Relaxed structures: Fm-3m Pd(100) on P63mc InN(11-20)

9 cells of Pd(100) on 2 of InN(11-20), with [01-1] along [1-101]; the film is strained by +4.9% and −2.1% in the plane and −1.5% along its normal. The learned potential PET-MAD placed the film on the substrate, for up to three pairs of terminations. DFT then relaxed up to 6 Å on each side of the interface, with the rest of the substrate held and the rest of the film rigid, and the same atoms of each slab alone.

The interface (In52N52Pd54), relaxed in r2SCAN+rVV10:
158
Lattice="5.723 6.1322 0 -5.723 6.1322 0 0 0 46.08" pbc="T T F"
N 0.711 1.997 6.659
N -2.15 4.13 6.662
N 3.573 4.13 6.662
N 0.712 8.13 6.659
In -0.124 3.882 6.911
In -2.986 8.377 6.908
In 2.737 8.377 6.908
In -0.124 10.014 6.911
In 0.01 0.993 8.411
In -2.851 5.137 8.413
In 2.872 5.137 8.413
In 0.01 7.125 8.411
N 0.709 5.1 8.457
N -2.153 7.163 8.456
N 3.57 7.163 8.456
N 0.709 11.232 8.457
N 0.695 2.032 10.212
N -2.167 4.099 10.213
N 3.556 4.099 10.213
In -2.858 8.185 10.25
N 0.695 8.164 10.212
In 2.865 8.185 10.25
In 0.003 4.077 10.251
In 0.003 10.209 10.251
In 0.011 1.022 11.992
In -2.851 5.11 11.992
N 0.705 5.11 11.992
In 2.872 5.11 11.992
N -2.157 7.154 11.992
In 0.011 7.154 11.992
N 3.566 7.154 11.992
N 0.705 11.242 11.992
N 0.705 2.044 13.762
N -2.157 4.088 13.762
In 0.011 4.088 13.762
N 3.566 4.088 13.762
In -2.851 8.176 13.762
N 0.705 8.176 13.762
In 2.872 8.176 13.762
In 0.011 10.22 13.762
In 0.011 1.022 15.532
In -2.851 5.11 15.532
N 0.705 5.11 15.532
In 2.872 5.11 15.532
N -2.157 7.154 15.532
In 0.011 7.154 15.532
N 3.566 7.154 15.532
N 0.705 11.242 15.532
N 0.705 2.044 17.302
N -2.157 4.088 17.302
In 0.011 4.088 17.302
N 3.566 4.088 17.302
In -2.851 8.176 17.302
N 0.705 8.176 17.302
In 2.872 8.176 17.302
In 0.011 10.22 17.302
In 0.011 1.022 19.073
In -2.851 5.11 19.073
N 0.705 5.11 19.073
In 2.872 5.11 19.073
N -2.157 7.154 19.073
In 0.011 7.154 19.073
N 3.566 7.154 19.073
N 0.705 11.242 19.073
N 0.705 2.044 20.843
N -2.157 4.088 20.843
In 0.011 4.088 20.843
N 3.566 4.088 20.843
In -2.851 8.176 20.843
N 0.705 8.176 20.843
In 2.872 8.176 20.843
In 0.011 10.22 20.843
In 0.011 1.022 22.613
In -2.851 5.11 22.613
N 0.705 5.11 22.613
In 2.872 5.11 22.613
N -2.157 7.154 22.613
In 0.011 7.154 22.613
N 3.566 7.154 22.613
N 0.705 11.242 22.613
N 0.678 2.037 24.395
N -2.165 4.068 24.37
In -0.004 4.078 24.364
N 3.55 4.11 24.395
In -2.878 8.201 24.368
N 0.704 8.187 24.375
In 2.864 8.169 24.371
In -0.012 10.218 24.365
N -2.141 7.099 26.037
In -2.873 5.103 26.119
N 0.707 5.14 26.092
In -0.002 7.156 26.132
N 0.688 11.258 26.116
In -0.029 1.024 26.184
In 2.851 5.138 26.181
N 3.526 7.194 26.19
N 0.819 2.078 27.821
N 3.526 3.889 27.764
N -2.088 4.196 27.91
In 0.154 4.152 27.883
In -2.729 7.905 27.913
N 0.584 8.22 27.912
In 2.791 8.3 27.895
In -0.074 10.3 27.871
Pd -2.606 5.476 29.505
Pd -0.55 7.549 29.587
Pd 0.998 1.405 29.744
Pd 3.099 3.761 29.776
Pd 1.105 5.486 29.993
Pd -0.888 3.335 30.127
Pd 5.038 5.543 30.054
Pd 1.306 9.599 30.054
Pd 3.089 7.38 30.245
Pd -2.572 7.553 31.534
Pd 1.208 3.401 31.819
Pd -0.832 5.509 31.816
Pd -4.42 5.551 31.815
Pd -0.741 9.562 31.833
Pd 1.07 7.506 31.911
Pd -0.658 1.368 31.988
Pd -2.675 3.444 32.021
Pd 3.059 5.401 31.983
Pd 1.253 1.39 33.764
Pd -0.717 3.425 33.798
Pd 3.082 3.402 33.775
Pd -2.638 5.5 33.791
Pd 1.117 5.458 33.783
Pd 5.03 5.465 33.785
Pd -0.795 7.521 33.762
Pd 3.058 7.489 33.805
Pd 1.139 9.559 33.807
Pd -0.739 1.379 35.685
Pd -2.646 3.423 35.685
Pd 1.169 3.423 35.685
Pd -4.554 5.467 35.685
Pd -0.739 5.467 35.685
Pd 3.077 5.467 35.685
Pd -2.646 7.511 35.685
Pd 1.169 7.511 35.685
Pd -0.739 9.555 35.685
Pd 1.167 1.372 37.584
Pd -0.741 3.416 37.584
Pd 3.074 3.416 37.584
Pd -2.649 5.46 37.584
Pd 1.166 5.46 37.584
Pd 4.982 5.46 37.584
Pd -0.741 7.504 37.584
Pd 3.074 7.504 37.584
Pd 1.166 9.549 37.584
Pd -0.742 1.373 39.473
Pd -2.65 3.417 39.473
Pd 1.166 3.417 39.473
Pd -4.557 5.461 39.473
Pd -0.742 5.461 39.473
Pd 3.073 5.461 39.473
Pd -2.65 7.505 39.473
Pd 1.166 7.505 39.473
Pd -0.742 9.549 39.473

The strained slab of Fm-3m Pd(100) alone (Pd54), relaxed in r2SCAN+rVV10:
54
Lattice="5.723 6.1322 0 -5.723 6.1322 0 0 0 23.04" pbc="T T F"
Pd 1.115 1.403 6.779
Pd -0.794 3.446 6.779
Pd 3.023 3.445 6.782
Pd -2.701 5.491 6.779
Pd 1.113 5.489 6.779
Pd 4.934 5.489 6.782
Pd -0.793 7.534 6.78
Pd 3.023 7.532 6.78
Pd 1.116 9.577 6.78
Pd -0.793 1.401 8.674
Pd -2.7 3.445 8.674
Pd 1.113 3.446 8.674
Pd -4.607 5.49 8.675
Pd -0.794 5.49 8.674
Pd 3.022 5.489 8.673
Pd -2.701 7.534 8.675
Pd 1.115 7.533 8.674
Pd -0.792 9.578 8.675
Pd 1.114 1.402 10.567
Pd -0.794 3.445 10.567
Pd 3.022 3.446 10.566
Pd -2.701 5.49 10.567
Pd 1.114 5.49 10.566
Pd 4.93 5.489 10.566
Pd -0.793 7.534 10.567
Pd 3.022 7.532 10.566
Pd 1.116 9.577 10.567
Pd -0.793 1.401 12.467
Pd -2.701 3.445 12.467
Pd 1.115 3.445 12.467
Pd -4.608 5.489 12.467
Pd -0.793 5.489 12.467
Pd 3.022 5.489 12.467
Pd -2.701 7.533 12.467
Pd 1.115 7.533 12.467
Pd -0.793 9.577 12.467
Pd 1.112 1.394 14.366
Pd -0.796 3.438 14.366
Pd 3.02 3.438 14.366
Pd -2.703 5.482 14.366
Pd 1.112 5.482 14.366
Pd 4.928 5.483 14.366
Pd -0.796 7.527 14.366
Pd 3.02 7.527 14.366
Pd 1.112 9.571 14.366
Pd -0.796 1.395 16.256
Pd -2.704 3.439 16.256
Pd 1.111 3.439 16.256
Pd -4.612 5.483 16.256
Pd -0.796 5.483 16.256
Pd 3.019 5.483 16.256
Pd -2.704 7.527 16.256
Pd 1.111 7.527 16.256
Pd -0.796 9.571 16.256
